Relaxed surfaces of CaPtAl (Pnma)

Miller indices refer to the conventional cell with roughly a = 7.2 Å, b = 4.3 Å, c = 7.8 Å. A slab's termination, or an adsorbate's site, needn't be the most stable one. Unless it was free, the lattice is the bulk crystal's, which may come from another functional.

A (010) slab (8 Al, 8 Ca and 8 Pt atoms), relaxed in RPBE:
24
Lattice="7.2576 0 0 0 7.9134 0 0 0 21.556" pbc="T T F"
Ca 3.407 5.242 7.463
Ca 7.036 6.628 7.463
Al 2.622 0.639 7.625
Al 6.251 3.318 7.625
Pt 5.105 1.018 7.688
Pt 1.477 2.939 7.688
Pt 5.718 4.922 9.593
Pt 2.089 6.948 9.593
Al 1.039 4.451 9.686
Al 4.668 7.42 9.686
Ca 0.165 1.378 9.767
Ca 3.794 2.579 9.767
Ca 3.464 5.335 11.789
Ca 7.092 6.536 11.789
Al 2.59 0.494 11.87
Al 6.218 3.463 11.87
Pt 5.169 0.966 11.963
Pt 1.54 2.991 11.963
Al 1.007 4.596 13.931
Pt 5.781 4.975 13.868
Pt 2.152 6.895 13.868
Al 4.635 7.275 13.931
Ca 0.222 1.286 14.093
Ca 3.851 2.671 14.093

A (010) slab with H added as an adsorbate (8 Al, 8 Ca, 1 H and 8 Pt atoms), relaxed in RPBE with the first 12 atoms held:
25
Lattice="7.2576 0 0 0 7.9134 0 0 0 21.556" pbc="T T F"
Ca 3.407 5.242 6.213
Ca 7.036 6.628 6.213
Al 2.622 0.639 6.375
Pt 5.105 1.018 6.438
Pt 1.477 2.939 6.438
Al 6.251 3.318 6.375
Pt 5.718 4.922 8.343
Pt 2.089 6.948 8.343
Al 1.039 4.451 8.436
Al 4.668 7.42 8.436
Ca 0.165 1.378 8.517
Ca 3.794 2.579 8.517
Ca 7.07 6.534 10.532
Pt 5.162 0.968 10.633
Ca 3.475 5.347 10.592
Al 2.588 0.518 10.657
Pt 1.535 2.981 10.736
Al 6.209 3.429 10.65
Pt 5.765 4.998 12.625
Pt 2.119 6.913 12.621
Al 0.979 4.577 12.673
Al 4.629 7.346 12.743
Ca 0.098 1.255 12.892
Ca 3.893 2.585 12.907
H 5.1 0.707 13.923

A (010) slab with H added as an adsorbate (8 Al, 8 Ca, 1 H and 8 Pt atoms), relaxed in RPBE with the first 12 atoms held:
25
Lattice="7.2576 0 0 0 7.9134 0 0 0 21.556" pbc="T T F"
Ca 3.407 5.242 6.213
Ca 7.036 6.628 6.213
Al 2.622 0.639 6.375
Pt 5.105 1.018 6.438
Pt 1.477 2.939 6.438
Al 6.251 3.318 6.375
Pt 5.718 4.922 8.343
Pt 2.089 6.948 8.343
Al 1.039 4.451 8.436
Al 4.668 7.42 8.436
Ca 0.165 1.378 8.517
Ca 3.794 2.579 8.517
Ca 3.476 5.317 10.543
Al 2.599 0.479 10.583
Al 6.225 3.461 10.596
Ca 7.127 6.548 10.551
Pt 5.165 0.928 10.725
Pt 1.549 3.009 10.691
Pt 5.864 4.91 12.629
Al 1.14 4.728 12.651
Pt 2.193 7.078 12.739
Al 4.708 7.183 12.663
Ca 0.224 1.434 12.877
Ca 3.781 2.561 12.87
H 2.309 0.571 13.787

A (010) slab with CO added as an adsorbate (8 Al, 1 C, 8 Ca, 1 O and 8 Pt atoms), relaxed in RPBE with the first 12 atoms held:
26
Lattice="7.2576 0 0 0 7.9134 0 0 0 21.556" pbc="T T F"
Ca 3.407 5.242 6.213
Ca 7.036 6.628 6.213
Al 2.622 0.639 6.375
Pt 5.105 1.018 6.438
Pt 1.477 2.939 6.438
Al 6.251 3.318 6.375
Pt 5.718 4.922 8.343
Pt 2.089 6.948 8.343
Al 1.039 4.451 8.436
Al 4.668 7.42 8.436
Ca 0.165 1.378 8.517
Ca 3.794 2.579 8.517
Ca 3.449 5.328 10.52
Ca 7.114 6.56 10.53
Al 6.24 3.483 10.6
Al 2.614 0.448 10.669
Pt 5.204 0.986 10.697
Pt 1.557 2.975 10.712
Al 1.035 4.632 12.632
Pt 5.791 4.972 12.597
Al 4.627 7.272 12.581
Ca 0.198 1.352 12.844
Ca 3.849 2.675 12.827
Pt 2.15 6.963 12.897
C 1.717 7.216 14.756
O 1.564 7.307 15.913

A (010) slab with CO added as an adsorbate (8 Al, 1 C, 8 Ca, 1 O and 8 Pt atoms), relaxed in RPBE with the first 12 atoms held:
26
Lattice="7.2576 0 0 0 7.9134 0 0 0 21.556" pbc="T T F"
Ca 3.407 5.242 6.213
Ca 7.036 6.628 6.213
Al 2.622 0.639 6.375
Pt 5.105 1.018 6.438
Pt 1.477 2.939 6.438
Al 6.251 3.318 6.375
Pt 5.718 4.922 8.343
Pt 2.089 6.948 8.343
Al 1.039 4.451 8.436
Al 4.668 7.42 8.436
Ca 0.165 1.378 8.517
Ca 3.794 2.579 8.517
Ca 3.493 5.312 10.525
Ca 7.048 6.555 10.545
Al 2.613 0.497 10.609
Pt 5.146 0.98 10.698
Pt 1.534 2.939 10.691
Al 6.211 3.412 10.676
Al 0.893 4.5 12.584
Pt 5.71 5.046 12.621
Pt 2.099 6.748 12.615
Al 4.641 7.403 12.741
Ca 0.362 1.239 12.995
Ca 3.827 2.751 12.974
C 3.028 0.27 13.737
O 2.44 1.22 14.348

A (010) slab with CO added as an adsorbate (8 Al, 1 C, 8 Ca, 1 O and 8 Pt atoms), relaxed in RPBE with the first 12 atoms held:
26
Lattice="7.2576 0 0 0 7.9134 0 0 0 21.556" pbc="T T F"
Ca 3.407 5.242 6.213
Ca 7.036 6.628 6.213
Al 2.622 0.639 6.375
Pt 5.105 1.018 6.438
Pt 1.477 2.939 6.438
Al 6.251 3.318 6.375
Pt 5.718 4.922 8.343
Pt 2.089 6.948 8.343
Al 1.039 4.451 8.436
Al 4.668 7.42 8.436
Ca 0.165 1.378 8.517
Ca 3.794 2.579 8.517
Ca 3.499 5.313 10.526
Ca 7.075 6.556 10.532
Al 2.602 0.483 10.585
Pt 5.175 0.969 10.709
Pt 1.554 2.993 10.705
Al 6.239 3.483 10.653
Al 1.074 4.658 12.565
Pt 2.199 6.946 12.61
Al 4.702 7.194 12.632
Ca 3.781 2.551 12.833
Ca 0.171 1.298 12.934
Pt 5.845 4.85 12.859
C 5.98 3.637 14.345
O 6.379 2.642 14.905
